Relaxed structures from a DFT study of these cases:
- an O vacancy with added H near the interface of amorphous Al2O3 on amorphous InGaZnO4
- an O vacancy near the interface of amorphous Al2O3 on amorphous InGaZnO4

They can include metastable forms and reference structures, such as a clean host or a free molecule. Learned potentials proposed many of the starting structures, and made any amorphous part.

A periodic cell (Al52Ga20HIn20O157Zn20, charge +3), relaxed in r2SCAN:
270
Lattice="11 0 0 0 11 0 0 0 25.6374" pbc="T T T"
O 7.58 9.498 0.234
O 0.288 9.933 0.241
Ga 8.308 3.771 0.314
In 2.592 3.969 0.505
O 5.696 7.19 0.629
Zn 6.982 0.279 0.706
Zn 3.565 0.567 0.699
Ga 5.705 5.315 1.071
O 8.983 5.347 1.093
In 3.586 7.53 1.084
In 9.42 9.109 1.051
O 5.873 3.258 1.175
In 10.964 6.162 1.187
O 1.405 7.74 1.153
O 3.853 5.397 1.356
O 9.098 2.682 1.61
Zn 0.001 2.919 1.638
O 3.341 9.849 1.621
O 0.429 0.994 1.748
O 3.105 2.23 1.669
Zn 1.464 9.67 1.845
O 0.941 4.488 2.212
O 5.831 0.321 2.378
O 8.775 10.652 2.439
O 9.637 7.577 2.549
Ga 5.78 2.158 2.575
O 6.405 5.596 2.865
Zn 8.455 5.844 2.935
Ga 10.348 0.35 3.066
O 4.305 7.735 3.092
Ga 2.841 2.068 3.46
Zn 8.845 2.928 3.495
O 0.379 9.773 3.498
In 4.267 9.922 3.503
O 1.02 6.745 3.742
O 7.144 2.156 3.833
O 4.592 2.746 3.902
Zn 4.96 4.756 3.934
Ga 1.327 4.903 3.997
Ga 10.719 8.031 3.985
In 7.35 10.963 4.102
O 2.939 0.427 4.232
Zn 2.848 7.167 4.231
O 9.367 4.588 4.265
In 6.042 7.367 4.27
O 1.659 3.044 4.436
O 10.11 1.523 4.477
O 6.003 9.434 4.52
O 3.197 5.247 4.595
O 7.934 6.941 4.995
Zn 1.587 10.25 5.003
O 2.924 8.875 5.109
O 8.748 10.082 5.427
Ga 5.735 2.489 5.478
O 6.148 4.311 5.537
Zn 0.137 3.007 5.7
O 10.659 8.194 5.804
O 0.847 4.939 5.935
In 8.27 5.04 5.94
O 6.629 0.98 5.955
O 5.081 6.872 6.118
In 9.754 0.575 6.401
In 2.809 4.118 6.402
O 4.159 2.408 6.611
In 8.648 8.272 6.554
Zn 0.263 6.567 6.72
O 0.827 10.824 6.719
In 3.874 8.328 6.879
Zn 2.74 0.983 7.039
O 9.786 2.628 7.092
O 1.545 2.616 7.289
Zn 5.654 5.4 7.296
O 4.149 10.439 7.268
O 9.381 6.339 7.403
O 1.744 7.706 7.579
In 6.338 10.844 7.616
O 7.452 4.398 7.769
O 7.067 8.867 7.801
Ga 0.809 9.315 7.806
O 8.442 0.43 8.078
O 4.007 4.563 8.133
In 8.066 2.531 8.471
Ga 4.39 2.705 8.559
O 10.133 9.076 8.614
O 6.056 1.885 8.674
In 0.208 3.029 8.836
Zn 8.472 5.525 9.002
O 4.189 8.34 9.008
O 3.305 1.179 9.121
O 6.002 6.131 9.195
Ga 3.859 10.248 9.151
O 1.945 9.795 9.296
Zn 2.275 7.692 9.52
In 6.303 8.172 9.603
O 9.384 3.768 9.738
O 10.923 1.177 9.77
O 5.658 10.377 9.799
In 9.366 10.858 9.867
Zn 1.66 0.53 10.118
Ga 4.692 5.273 10.142
Ga 10.015 7.889 10.084
O 8.355 7.058 10.233
O 4.467 3.425 10.399
O 1.402 3.795 10.396
O 0.554 6.981 10.379
Zn 6.082 1.209 10.538
O 8.029 1.367 10.569
O 3.238 6.417 10.677
Ga 2.892 3.004 11.294
O 9.793 9.361 11.272
In 1.44 5.535 11.611
In 9.056 2.768 11.658
O 2.274 1.334 11.779
O 3.34 9.34 11.835
O 5.49 5.903 11.894
Zn 7.54 6.222 11.902
Ga 4.288 7.485 11.891
O 5.887 8.504 11.93
O 5.175 1.221 12.22
Zn 4.984 10.323 12.337
O 8.337 4.543 12.431
O 2.843 4.279 12.613
O 10.186 1.379 12.782
Ga 0.998 1.314 13.04
Ga 9.738 8.809 13.008
O 8.263 7.709 13.191
O 0.542 8.145 13.343
Ga 2.282 8.94 13.279
Zn 4.442 4.942 13.368
O 0.313 5.44 13.447
O 3.307 7.24 13.417
Ga 5.908 2.029 13.655
O 7.771 2.163 13.676
Ga 6.657 8.425 13.733
O 5.92 3.844 13.94
Al 7.77 4.056 14.041
O 6.27 10.192 14.032
O 1.252 10.664 13.975
H 0.317 10.343 14.15
O 1.078 2.63 14.251
Al 0.061 4.029 14.428
Al 0.569 6.817 14.542
O 9.726 9.953 14.47
In 9.252 1.112 14.777
O 9.399 3.711 14.902
O 7.491 5.576 14.997
O 3.081 9.185 14.986
O 5.734 7.603 15.185
O 4.181 5.668 15.34
Al 3.672 7.455 15.278
O 5.353 1.455 15.362
O 1.972 6.667 15.54
O 10.182 7.155 15.552
Al 6.189 10.914 15.642
O 3.106 3.369 15.848
Al 5.877 5.683 15.821
Al 2.037 10.323 15.829
Al 9.878 8.927 15.976
Al 1.451 2.495 16.088
O 0.715 4.287 16.072
Al 2.548 5.031 16.08
Al 8.597 6.464 16.11
O 7.856 0.251 16.186
O 2.275 0.966 16.256
O 8.225 8.289 16.288
O 10.567 1.862 16.363
Al 4.629 2.734 16.434
O 0.483 9.597 16.403
Al 9.716 3.448 16.76
O 5.778 4.09 16.767
O 5.514 9.731 16.752
Al 6.564 8.253 16.907
O 8.903 5.057 17.187
O 3.923 7.637 17.241
O 8.054 2.705 17.256
O 6.741 6.426 17.302
O 2.738 10.098 17.615
Al 7.282 4.229 17.667
Al 7.911 1.042 17.792
O 2.537 5.208 17.84
O 4.31 1.899 17.934
Al 4.22 9.262 17.863
O 1.542 2.565 18.035
Al 2.648 1.035 18.165
Al 0.964 9.536 18.153
Al 2.769 6.851 18.376
O 10.303 3.444 18.512
O 6.483 0.468 18.632
O 1.39 7.893 18.554
O 10.225 9.064 18.638
O 9.369 0.754 18.737
Al 10.919 1.758 18.735
Al 1.185 4.294 18.658
O 6.772 8.502 18.682
O 0.932 0.199 18.823
O 0.11 5.697 18.862
Al 7.22 6.786 19.14
Al 9.459 5.01 19.248
O 7.482 4.706 19.339
O 8.955 6.801 19.295
Al 10.711 7.389 19.294
Al 5.128 1.466 19.494
O 4.56 9.297 19.625
Al 9.488 10.267 19.706
Al 6.39 9.931 19.823
O 3.353 0.824 19.88
O 3.483 6.717 19.974
O 1.899 4.232 20.347
O 5.961 6.363 20.312
O 6.006 2.767 20.447
O 0.492 1.904 20.471
O 7.998 10.174 20.535
Al 1.01 0.182 20.756
Al 6.157 4.598 20.8
Al 4.869 7.726 20.781
O 2.057 9.719 20.82
O 5.576 0.312 20.882
O 9.793 4.689 20.965
O 0.123 7.435 21.011
Al 3.766 10.404 20.986
Al 2.97 5.456 21.091
O 10.462 10.39 21.112
O 6.237 8.745 21.439
Al 1.327 2.999 21.51
O 4.401 4.548 21.631
Al 6.615 1.635 21.837
Al 1.665 8.161 21.794
Al 0.08 5.766 21.86
O 3.637 8.302 22.004
O 1.861 6.285 22.18
Al 7.599 9.605 22.169
O 8.277 2.338 22.26
O 7.195 4.859 22.297
Al 8.869 4.191 22.41
O 2.72 2.453 22.508
O 1.041 0.456 22.551
O 0.486 3.999 22.659
O 3.884 10.932 22.777
Al 4.166 3.366 22.934
Al 10.622 10.248 22.904
O 6.989 0.096 23.015
O 9.079 9.081 23.008
O 5.625 2.387 23.135
O 9.797 5.936 23.113
Al 2.499 0.861 23.334
O 0.777 8.853 23.282
O 5.035 6.46 23.521
Al 4.159 7.93 23.64
Al 6.585 5.777 23.701
Al 9.293 7.463 23.785
Al 5.361 10.846 23.775
Al 8.73 1.738 23.887
O 10.024 0.548 24.194
O 9.333 3.551 24.206
O 7.587 7.18 24.194
O 5.379 9.133 24.251
Al 0.115 3.963 24.351
O 4.081 3.495 24.696
O 2.843 8.057 24.774
O 2.168 0.555 24.992
Al 5.736 2.66 25.03
Al 1.058 8.404 25.027
O 6.705 4.624 25.086
O 7.522 1.968 25.19
O 1.012 5.175 25.238
O 10.283 7.675 25.247
Al 6.575 8.24 25.209
O 5.216 0.829 25.259
O 0.606 2.601 25.354
Al 0.461 0.768 25.515

A periodic cell (Al52Ga20HIn20O157Zn20, net moment 1 μB), relaxed in r2SCAN:
270
Lattice="11 0 0 0 11 0 0 0 25.6374" pbc="T T T"
O 7.582 9.489 0.204
O 0.29 9.925 0.23
Ga 8.3 3.769 0.314
In 2.573 3.953 0.497
O 5.701 7.188 0.639
Zn 6.985 0.266 0.705
Zn 3.565 0.545 0.691
In 9.419 9.099 1.043
Ga 5.693 5.302 1.069
O 8.97 5.347 1.081
In 3.577 7.519 1.08
O 1.396 7.73 1.131
O 5.852 3.234 1.164
In 10.956 6.152 1.181
O 3.84 5.391 1.31
O 3.092 2.208 1.643
O 9.09 2.676 1.596
Zn 10.993 2.902 1.648
O 3.344 9.817 1.594
O 0.412 0.978 1.736
Zn 1.466 9.651 1.845
O 0.944 4.479 2.174
O 5.819 0.298 2.344
O 8.776 10.635 2.416
O 9.644 7.56 2.523
Ga 5.783 2.131 2.569
O 6.389 5.558 2.847
Zn 8.44 5.838 2.943
Ga 10.353 0.313 3.071
O 4.282 7.703 3.087
Ga 2.832 2.033 3.439
Zn 8.85 2.895 3.5
O 0.386 9.741 3.488
In 4.258 9.886 3.497
O 1.035 6.721 3.697
O 7.153 2.115 3.81
O 4.582 2.697 3.888
Zn 4.968 4.712 3.951
Ga 1.325 4.879 3.978
Ga 10.723 7.992 3.972
In 7.358 10.937 4.107
O 2.9 0.372 4.17
O 9.373 4.571 4.233
O 1.613 3.014 4.349
Zn 2.854 7.128 4.272
In 6.018 7.329 4.283
O 10.097 1.486 4.463
O 6.015 9.397 4.461
O 3.194 5.199 4.574
O 7.93 6.907 4.95
Zn 1.585 10.199 5.036
O 2.94 8.84 5.13
O 8.764 10.066 5.42
Ga 5.713 2.451 5.49
O 6.158 4.262 5.507
Zn 0.132 2.966 5.654
O 10.653 8.143 5.776
O 6.575 0.914 5.926
O 0.85 4.923 5.913
In 8.272 5.007 5.926
O 5.05 6.833 6.122
In 9.77 0.545 6.435
In 2.804 4.093 6.414
In 8.638 8.251 6.542
O 4.157 2.374 6.609
Zn 0.261 6.544 6.745
O 0.822 10.764 6.736
In 3.853 8.288 6.939
O 9.744 2.632 7.02
Zn 2.751 0.945 7.077
O 1.519 2.546 7.173
Zn 5.646 5.396 7.34
O 4.133 10.398 7.313
O 9.362 6.33 7.366
O 1.725 7.676 7.629
In 6.323 10.825 7.638
O 7.407 4.428 7.755
O 7.025 8.827 7.768
Ga 0.81 9.3 7.892
O 8.414 0.428 8.09
O 4.008 4.532 8.104
In 8.078 2.561 8.439
Ga 4.407 2.702 8.578
O 10.117 9.061 8.649
O 6.077 1.87 8.663
In 0.246 3.059 8.763
Zn 8.446 5.582 8.98
O 3.316 1.17 9.112
O 4.176 8.311 9.054
Ga 3.854 10.213 9.221
O 5.964 6.111 9.255
O 1.938 9.773 9.357
O 10.928 1.169 9.596
O 9.422 3.885 9.575
Zn 2.234 7.598 9.598
In 6.303 8.162 9.627
O 5.677 10.372 9.832
In 9.362 10.888 9.887
Zn 1.638 0.548 10.1
O 1.66 3.863 10.064
Ga 4.665 5.268 10.241
O 8.306 7.096 10.243
Ga 9.99 7.902 10.157
O 4.527 3.401 10.412
O 0.479 6.904 10.415
Zn 6.162 1.236 10.544
O 8.124 1.511 10.585
O 3.185 6.362 10.752
Ga 2.885 2.98 11.228
O 9.773 9.395 11.312
In 9.139 3.04 11.533
In 1.205 5.286 11.611
O 2.24 1.348 11.727
O 3.396 9.304 11.81
O 5.424 5.872 11.983
Zn 7.474 6.329 11.954
Ga 4.229 7.451 11.962
O 5.903 8.434 12.003
O 5.291 1.163 12.232
O 10.94 3.458 12.307
Zn 5.02 10.281 12.316
O 8.169 4.619 12.429
H 10.435 0.785 12.562
O 2.801 4.177 12.613
Ga 0.932 1.159 12.993
Ga 9.806 8.922 13.09
O 8.317 7.763 13.254
Ga 2.314 9.071 13.316
Zn 4.419 4.797 13.386
O 0.548 8.245 13.413
O 3.253 7.313 13.492
O 0.453 5.544 13.589
Ga 6.048 1.924 13.676
O 7.938 2.09 13.678
Ga 6.692 8.44 13.789
O 1.593 10.701 13.915
O 5.962 3.736 13.965
Al 7.787 4.046 14.05
Al 0.036 3.901 14.079
O 6.282 10.195 14.095
O 0.796 2.308 14.395
Al 0.631 6.916 14.601
O 9.552 10.026 14.553
O 9.416 3.724 14.894
In 9.32 1.117 14.967
O 7.481 5.561 15.035
O 3.135 9.178 15.121
O 5.751 7.59 15.24
O 4.158 5.649 15.311
Al 3.648 7.457 15.306
O 5.389 1.442 15.387
O 10.211 7.234 15.586
O 1.973 6.702 15.679
Al 1.981 10.396 15.661
Al 6.201 10.903 15.707
O 3.08 3.349 15.792
Al 5.847 5.701 15.831
O 0.68 4.214 16.004
Al 8.647 6.495 16.048
Al 9.853 8.985 16.002
Al 1.42 2.474 16.095
Al 2.476 5.004 16.055
O 7.843 0.283 16.286
O 2.264 0.963 16.322
O 8.207 8.271 16.331
Al 4.62 2.741 16.405
O 0.468 9.665 16.383
O 10.539 1.856 16.589
Al 9.836 3.581 16.711
O 5.761 4.098 16.766
O 5.532 9.726 16.815
Al 6.542 8.218 16.942
O 8.95 5.143 17.191
O 8.083 2.793 17.263
O 3.956 7.615 17.288
O 6.696 6.388 17.362
Al 7.294 4.32 17.625
O 2.733 10.132 17.704
Al 7.894 1.146 17.838
O 2.518 5.182 17.83
O 4.306 1.927 17.927
Al 4.185 9.264 17.852
O 1.558 2.579 18.059
Al 0.985 9.574 18.101
Al 2.644 1.033 18.157
Al 2.734 6.841 18.34
O 10.339 3.52 18.52
O 1.383 7.928 18.549
Al 10.891 1.781 18.648
O 10.212 9.095 18.613
O 6.474 0.514 18.66
Al 1.179 4.29 18.676
O 6.773 8.491 18.718
O 0.885 0.208 18.835
O 9.322 0.815 18.806
O 0.143 5.739 18.91
Al 9.476 5.045 19.239
Al 7.225 6.78 19.16
O 7.487 4.734 19.334
O 8.962 6.826 19.339
Al 10.714 7.434 19.291
Al 5.114 1.499 19.483
O 4.558 9.317 19.633
Al 9.482 10.295 19.691
Al 6.382 9.948 19.808
O 3.346 0.871 19.891
O 3.463 6.718 19.95
O 5.954 6.374 20.337
O 1.901 4.233 20.361
O 0.462 1.923 20.45
O 6.001 2.787 20.452
O 7.99 10.17 20.53
Al 0.981 0.204 20.73
Al 4.851 7.746 20.75
Al 6.161 4.61 20.79
O 2.062 9.753 20.847
O 5.564 0.334 20.888
O 9.786 4.701 20.961
O 0.119 7.471 21.018
Al 3.761 10.45 20.961
Al 2.963 5.468 21.082
O 10.449 10.386 21.111
Al 1.311 2.992 21.497
O 6.212 8.757 21.459
O 4.394 4.562 21.634
Al 6.605 1.642 21.829
Al 0.072 5.779 21.838
Al 1.668 8.177 21.787
O 3.621 8.257 22.003
O 1.843 6.284 22.173
Al 7.591 9.605 22.157
O 8.27 2.336 22.255
O 7.195 4.856 22.297
Al 8.873 4.191 22.401
O 1.016 0.483 22.541
O 2.712 2.454 22.502
O 0.465 3.988 22.651
O 3.873 10.925 22.769
Al 4.157 3.369 22.925
Al 10.617 10.252 22.893
O 6.984 0.095 23.012
O 9.069 9.079 23.002
O 5.62 2.394 23.128
O 9.792 5.941 23.102
Al 2.486 0.859 23.32
O 0.778 8.869 23.28
O 5.028 6.437 23.567
Al 4.152 7.909 23.634
Al 6.582 5.763 23.704
Al 9.284 7.463 23.774
Al 5.353 10.829 23.76
Al 8.718 1.734 23.881
O 10.01 0.542 24.192
O 9.322 3.547 24.2
O 7.581 7.17 24.187
O 5.367 9.12 24.245
Al 0.106 3.953 24.342
O 4.068 3.483 24.686
O 2.836 8.047 24.761
O 2.162 0.548 24.978
Al 5.721 2.643 25.025
Al 1.054 8.4 25.018
O 6.7 4.612 25.085
O 5.205 0.816 25.237
O 7.511 1.957 25.18
O 0.999 5.171 25.217
O 10.277 7.672 25.229
Al 6.566 8.228 25.203
O 0.596 2.591 25.345
Al 0.457 0.758 25.512

A periodic cell (Al52Ga20HIn20O157Zn20, charge +3), relaxed in r2SCAN:
270
Lattice="11 0 0 0 11 0 0 0 25.6374" pbc="T T T"
O 7.569 9.479 0.24
O 0.279 9.92 0.248
Ga 8.288 3.753 0.273
In 2.579 3.955 0.5
Zn 6.932 0.242 0.697
Zn 3.544 0.543 0.685
O 5.696 7.18 0.661
Ga 5.686 5.29 1.083
O 8.973 5.316 1.095
In 3.57 7.513 1.088
O 1.393 7.726 1.148
In 9.412 9.099 1.058
O 5.845 3.235 1.178
In 10.961 6.149 1.17
O 3.836 5.385 1.349
O 9.106 2.745 1.623
Zn 0.025 2.894 1.645
O 3.347 9.816 1.609
O 0.398 0.974 1.742
O 3.081 2.205 1.653
Zn 1.469 9.651 1.847
O 0.929 4.487 2.195
O 5.827 0.301 2.377
O 8.786 10.633 2.45
O 9.645 7.542 2.534
Ga 5.794 2.135 2.582
O 6.393 5.559 2.873
Zn 8.441 5.833 2.947
Ga 10.366 0.303 3.092
O 4.299 7.701 3.101
Ga 2.842 2.031 3.448
Zn 8.863 2.881 3.528
O 0.396 9.733 3.502
In 4.278 9.894 3.497
O 1.052 6.725 3.732
O 7.156 2.127 3.836
O 4.592 2.708 3.902
Zn 4.963 4.715 3.952
Ga 1.331 4.881 3.989
Ga 10.728 7.988 3.976
In 7.367 10.934 4.12
O 2.922 0.376 4.193
O 9.367 4.572 4.234
Zn 2.87 7.129 4.271
In 6.034 7.335 4.295
O 1.634 3.02 4.368
O 10.111 1.487 4.48
O 6.022 9.397 4.486
O 3.2 5.205 4.59
O 7.934 6.909 4.983
Zn 1.604 10.194 5.03
O 2.955 8.834 5.13
O 8.775 10.072 5.444
Ga 5.713 2.439 5.498
O 6.155 4.266 5.543
Zn 0.153 2.948 5.667
O 10.647 8.13 5.782
O 6.585 0.912 5.939
O 0.851 4.915 5.928
In 8.309 5.017 5.935
O 5.055 6.826 6.131
In 2.805 4.081 6.417
In 9.782 0.548 6.455
O 4.16 2.367 6.619
In 8.653 8.26 6.567
Zn 0.279 6.546 6.745
O 0.831 10.759 6.724
In 3.86 8.283 6.942
O 9.742 2.64 7.023
Zn 2.752 0.936 7.087
O 1.523 2.542 7.185
Zn 5.662 5.379 7.321
O 4.132 10.382 7.316
O 9.377 6.316 7.385
O 1.734 7.686 7.619
In 6.331 10.807 7.636
O 7.424 4.429 7.749
O 7.029 8.808 7.774
Ga 0.816 9.307 7.889
O 8.423 0.414 8.095
O 4.022 4.531 8.097
In 8.084 2.54 8.452
Ga 4.415 2.689 8.582
O 10.114 9.055 8.619
O 6.089 1.871 8.667
In 0.239 3.057 8.771
Zn 8.447 5.565 8.993
O 3.331 1.15 9.109
O 4.179 8.298 9.061
O 5.955 6.101 9.215
Ga 3.861 10.204 9.232
O 1.939 9.761 9.358
O 10.964 1.124 9.494
O 9.403 3.864 9.59
Zn 2.225 7.606 9.593
In 6.306 8.159 9.639
O 5.704 10.356 9.787
In 9.389 10.895 9.892
Zn 1.656 0.545 10.106
O 1.644 3.88 10.056
Ga 9.978 7.901 10.13
Ga 4.636 5.266 10.202
O 8.295 7.089 10.221
O 4.511 3.405 10.398
O 0.464 6.899 10.371
Zn 6.174 1.2 10.537
O 8.136 1.495 10.57
O 3.171 6.369 10.733
Ga 2.874 3 11.218
O 9.74 9.383 11.279
In 9.105 3.015 11.577
In 1.166 5.298 11.603
O 2.246 1.371 11.718
O 3.411 9.321 11.789
O 5.418 5.863 11.936
Ga 4.231 7.462 11.939
Zn 7.478 6.353 11.969
O 5.916 8.421 11.97
O 5.305 1.161 12.213
O 10.925 3.469 12.302
H 10.479 0.752 12.37
O 8.174 4.645 12.422
Zn 5.002 10.286 12.388
O 2.799 4.214 12.594
Ga 0.914 1.141 12.958
Ga 9.804 8.941 13.071
O 8.315 7.779 13.235
Ga 2.308 9.073 13.293
Zn 4.422 4.818 13.377
O 0.541 8.248 13.37
O 3.258 7.321 13.464
Ga 6.066 1.938 13.649
O 7.964 2.11 13.622
O 0.42 5.553 13.566
Ga 6.696 8.444 13.793
O 5.965 3.752 13.929
O 1.585 10.701 13.885
Al 7.779 4.082 14.048
Al 0.005 3.911 14.089
O 6.262 10.196 14.081
O 0.656 2.244 14.389
O 9.548 10.057 14.519
Al 0.614 6.929 14.576
O 9.383 3.743 14.905
In 9.337 1.152 14.968
O 7.467 5.592 15.025
O 3.127 9.188 15.091
O 5.739 7.605 15.23
O 4.151 5.658 15.285
Al 3.639 7.469 15.29
O 5.394 1.464 15.351
O 1.964 6.711 15.644
O 10.2 7.259 15.562
Al 1.972 10.405 15.639
Al 6.196 10.923 15.696
O 3.059 3.352 15.75
Al 5.834 5.728 15.831
O 0.673 4.216 15.942
Al 2.459 5.009 16.024
Al 8.642 6.517 16.036
Al 9.838 9.011 15.974
Al 1.388 2.476 16.078
O 7.84 0.318 16.266
O 2.246 0.975 16.295
O 8.194 8.294 16.311
Al 4.608 2.757 16.372
O 0.455 9.684 16.36
O 10.523 1.882 16.617
Al 9.801 3.596 16.723
O 5.75 4.117 16.744
O 5.528 9.745 16.808
Al 6.538 8.24 16.941
O 8.947 5.177 17.196
O 8.074 2.825 17.276
O 3.942 7.632 17.268
O 6.686 6.406 17.363
Al 7.273 4.351 17.623
O 2.723 10.145 17.68
Al 7.889 1.169 17.83
O 2.479 5.197 17.802
Al 4.176 9.281 17.84
O 4.301 1.939 17.894
O 1.552 2.591 18.043
Al 2.639 1.049 18.131
Al 0.971 9.591 18.077
Al 2.72 6.854 18.317
O 10.344 3.552 18.52
O 1.365 7.941 18.535
Al 10.883 1.792 18.637
O 10.198 9.111 18.599
O 6.47 0.536 18.655
Al 1.184 4.285 18.685
O 6.77 8.509 18.719
O 0.88 0.216 18.829
O 9.312 0.834 18.807
O 0.151 5.748 18.985
Al 7.214 6.799 19.163
O 7.477 4.763 19.336
Al 9.457 5.052 19.252
Al 10.703 7.462 19.271
O 8.963 6.842 19.352
Al 5.107 1.531 19.458
O 4.551 9.34 19.628
Al 9.47 10.31 19.682
Al 6.377 9.975 19.799
O 3.343 0.904 19.868
O 3.456 6.727 19.925
O 0.454 1.93 20.445
O 1.918 4.223 20.358
O 5.947 6.399 20.35
O 5.976 2.818 20.451
O 7.983 10.182 20.533
Al 0.976 0.208 20.72
Al 4.836 7.772 20.737
Al 6.15 4.634 20.795
O 5.557 0.363 20.882
O 2.085 9.773 20.859
Al 3.772 10.506 20.939
O 9.754 4.703 20.975
O 0.121 7.482 21.015
Al 2.964 5.477 21.058
O 10.455 10.361 21.098
Al 1.317 2.985 21.497
O 6.186 8.786 21.471
O 4.385 4.597 21.666
Al 6.583 1.662 21.817
Al 0.043 5.754 21.848
Al 1.687 8.21 21.798
O 3.607 8.201 22.02
O 1.805 6.297 22.124
Al 7.583 9.616 22.157
O 8.25 2.336 22.25
O 7.179 4.861 22.308
Al 8.84 4.163 22.405
O 1 0.489 22.537
O 2.711 2.45 22.511
O 0.469 3.996 22.644
O 3.871 10.92 22.765
Al 4.148 3.375 22.934
Al 10.606 10.254 22.887
O 6.993 0.112 23.027
O 9.06 9.079 23.001
O 5.611 2.397 23.139
O 9.788 5.95 23.111
Al 2.476 0.848 23.316
O 0.771 8.87 23.284
O 5.021 6.436 23.65
Al 6.585 5.763 23.72
Al 4.149 7.917 23.653
Al 9.276 7.471 23.782
Al 5.35 10.833 23.756
Al 8.679 1.689 23.866
O 9.995 0.528 24.193
O 9.313 3.536 24.194
O 7.579 7.168 24.209
Al 0.101 3.937 24.336
O 5.364 9.126 24.261
O 4.065 3.486 24.7
O 2.826 8.048 24.775
O 2.148 0.531 24.976
Al 5.708 2.64 25.032
Al 1.046 8.404 25.026
O 6.699 4.611 25.102
O 5.2 0.811 25.248
O 7.511 1.96 25.203
O 0.998 5.154 25.22
O 10.27 7.668 25.245
Al 6.559 8.224 25.215
O 0.584 2.58 25.349
Al 0.441 0.749 25.505
